Relaxed structures: I4/mcm Zr2Si(211) on P63mc CdSe(10-10)

2 cells of Zr2Si(211) on 3 of CdSe(10-10), with [01-1] along [1-21-3]; the film is strained by +5.0% and −2.7% in the plane and −0.2% along its normal. The learned potential PET-MAD placed the film on the substrate, for up to three pairs of terminations. DFT then relaxed up to 6 Å on each side of the interface, with the rest of the substrate held and the rest of the film rigid, and the same atoms of each slab alone.

The interface (36 Cd, 36 Se, 20 Si and 40 Zr atoms), relaxed in r2SCAN+rVV10:
132
Lattice="4.3285 7.0487 0 -8.6569 7.0487 0 0 0 48" pbc="T T F"
Se -2.165 4.154 7.299
Se 2.163 4.154 7.299
Se -2.165 11.203 7.299
Cd -6.49 6.535 8.136
Cd -2.161 6.535 8.136
Cd 2.167 6.535 8.136
Cd -4.328 3.524 8.647
Cd 0 3.524 8.647
Cd -4.328 10.572 8.647
Se 0.001 0.805 8.767
Se -4.327 7.853 8.767
Se 0.001 7.853 8.767
Se -4.329 4.354 11.201
Se -0.001 4.354 11.201
Se -4.329 11.402 11.201
Cd -4.328 7.003 11.286
Cd 0.001 7.003 11.286
Cd -4.328 14.052 11.286
Cd -2.164 3.523 12.479
Cd 2.164 3.523 12.479
Se -6.493 7.919 12.479
Se -2.164 7.919 12.479
Se 2.164 7.919 12.479
Cd -2.164 10.571 12.479
Se -2.164 4.394 14.978
Se 2.164 4.394 14.978
Cd -6.493 7.047 14.978
Cd -2.164 7.047 14.978
Cd 2.164 7.047 14.978
Se -2.164 11.443 14.978
Se 0 0.87 16.227
Cd 0 3.523 16.227
Se -4.329 7.919 16.227
Se 0 7.919 16.227
Cd -4.329 10.571 16.227
Cd 0 10.571 16.227
Se -4.329 4.394 18.726
Se 0 4.394 18.726
Cd -4.329 7.047 18.726
Cd 0 7.047 18.726
Cd 4.328 7.047 18.726
Se -4.329 11.443 18.726
Cd -2.164 3.523 19.976
Cd 2.164 3.523 19.976
Se -6.493 7.919 19.976
Se -2.164 7.919 19.976
Se 2.164 7.919 19.976
Cd -2.164 10.571 19.976
Se -2.164 4.394 22.475
Se 2.164 4.394 22.475
Cd -6.493 7.047 22.475
Cd -2.164 7.047 22.475
Cd 2.164 7.047 22.475
Se -2.164 11.443 22.475
Cd 0.004 3.49 23.613
Se 0.009 8.004 23.63
Se -0.021 0.862 23.669
Cd -4.33 3.585 23.673
Cd -4.331 10.412 23.709
Se -4.351 7.782 23.988
Se -0.012 4.488 25.971
Cd 0.132 7.072 26.029
Cd -4.246 13.941 26.049
Se -4.167 4.343 26.154
Se -4.07 11.366 26.288
Cd -4.775 6.958 26.753
Se -7.052 8.473 27.442
Cd 2.154 4.226 27.523
Cd -1.812 10.495 27.627
Cd -2.037 3.948 27.736
Se 2.271 7.276 27.807
Se -1.605 7.723 27.924
Si -4.254 7.278 29.312
Si 0.134 3.837 29.443
Zr -3.859 11.825 29.425
Zr 0.507 8.384 29.555
Zr -0.232 1.11 29.679
Zr -4.551 4.642 29.877
Zr -6.011 9.416 29.875
Zr -1.691 5.925 30.001
Zr 1.868 5.716 30.265
Zr -2.531 9.26 30.27
Si -6.466 6.717 30.481
Si -2.083 3.239 30.553
Si -4.464 13.287 31.741
Si -0.178 9.749 31.815
Zr -4.13 7.205 32.031
Zr 0.209 3.666 32.096
Zr -4.911 10.592 32.335
Zr -0.56 7.073 32.367
Zr 2.345 8.311 32.448
Zr -2.019 11.849 32.46
Zr -2.815 4.657 32.837
Zr -7.123 8.174 32.817
Si 1.894 5.652 33.059
Si -2.447 9.179 33.06
Si -0.446 5.117 34.358
Si -4.775 8.641 34.358
Zr -0.089 9.638 34.589
Zr -4.418 13.162 34.589
Zr -0.886 2.446 34.937
Zr -5.215 5.971 34.937
Zr 2.027 3.715 35.06
Zr -2.301 7.239 35.06
Zr 1.229 7.097 35.406
Zr -3.1 10.621 35.406
Si -2.74 4.57 35.638
Si -7.069 8.095 35.638
Si 3.59 7.546 36.927
Si -0.739 11.071 36.927
Zr -0.412 5.045 37.212
Zr -4.74 8.57 37.212
Zr -2.591 2.618 37.637
Zr -6.919 6.143 37.637
Zr -1.155 8.387 37.565
Zr -5.484 11.912 37.565
Zr 0.941 2.497 37.959
Zr -3.387 6.021 37.959
Si 1.341 6.989 38.175
Si -2.988 10.513 38.175
Si -1.114 6.445 39.623
Si -5.443 9.97 39.623
Zr 3.667 7.471 39.709
Zr -0.661 10.995 39.709
Zr -1.43 3.774 40.082
Zr 1.43 5.071 40.128
Zr -5.758 7.298 40.082
Zr -2.898 8.596 40.128
Zr 0.676 8.387 40.405
Zr -3.652 11.912 40.405
Si 0.977 2.395 40.72
Si -3.351 5.919 40.72

The strained slab of I4/mcm Zr2Si(211) alone (20 Si and 40 Zr atoms), relaxed in r2SCAN+rVV10:
60
Lattice="4.3285 7.0487 0 -8.6569 7.0487 0 0 0 25.6" pbc="T T F"
Si 0.252 3.736 7.056
Si -4.077 7.26 7.056
Zr 0.454 8.312 7.384
Zr -3.875 11.837 7.384
Zr -0.29 1.045 7.63
Zr -4.619 4.57 7.63
Zr -1.707 5.866 7.678
Zr -6.035 9.39 7.678
Zr 1.827 5.725 8.097
Zr -2.501 9.25 8.097
Si -2.064 3.224 8.204
Si -6.393 6.748 8.204
Si -0.158 9.732 9.622
Si -4.487 13.256 9.622
Zr 0.212 3.661 9.837
Zr -4.116 7.186 9.838
Zr -0.568 7.047 10.153
Zr 2.323 8.324 10.244
Zr -4.896 10.572 10.153
Zr -2.006 11.849 10.244
Zr -2.771 4.647 10.588
Zr -7.1 8.171 10.588
Si 1.905 5.647 10.874
Si -2.423 9.171 10.874
Si -0.433 5.104 12.158
Si -4.762 8.629 12.158
Zr -0.077 9.626 12.389
Zr -4.405 13.15 12.389
Zr -0.874 2.434 12.737
Zr -5.202 5.958 12.737
Zr 2.04 3.703 12.86
Zr -2.288 7.227 12.86
Zr 1.242 7.085 13.206
Zr -3.087 10.609 13.206
Si -2.727 4.558 13.438
Si -7.056 8.083 13.438
Si 3.603 7.534 14.727
Si -0.726 11.059 14.727
Zr -0.399 5.033 15.012
Zr -4.727 8.558 15.012
Zr -2.578 2.606 15.437
Zr -6.906 6.131 15.437
Zr -1.143 8.375 15.365
Zr -5.471 11.899 15.365
Zr 0.954 2.485 15.759
Zr -3.375 6.009 15.759
Si 1.354 6.977 15.975
Si -2.975 10.501 15.975
Si -1.101 6.433 17.423
Si -5.43 9.957 17.423
Zr 3.68 7.459 17.509
Zr -0.648 10.983 17.509
Zr -1.417 3.762 17.882
Zr 1.443 5.059 17.928
Zr -5.745 7.286 17.882
Zr -2.885 8.584 17.928
Zr 0.689 8.375 18.205
Zr -3.639 11.9 18.205
Si 0.99 2.382 18.52
Si -3.338 5.907 18.52
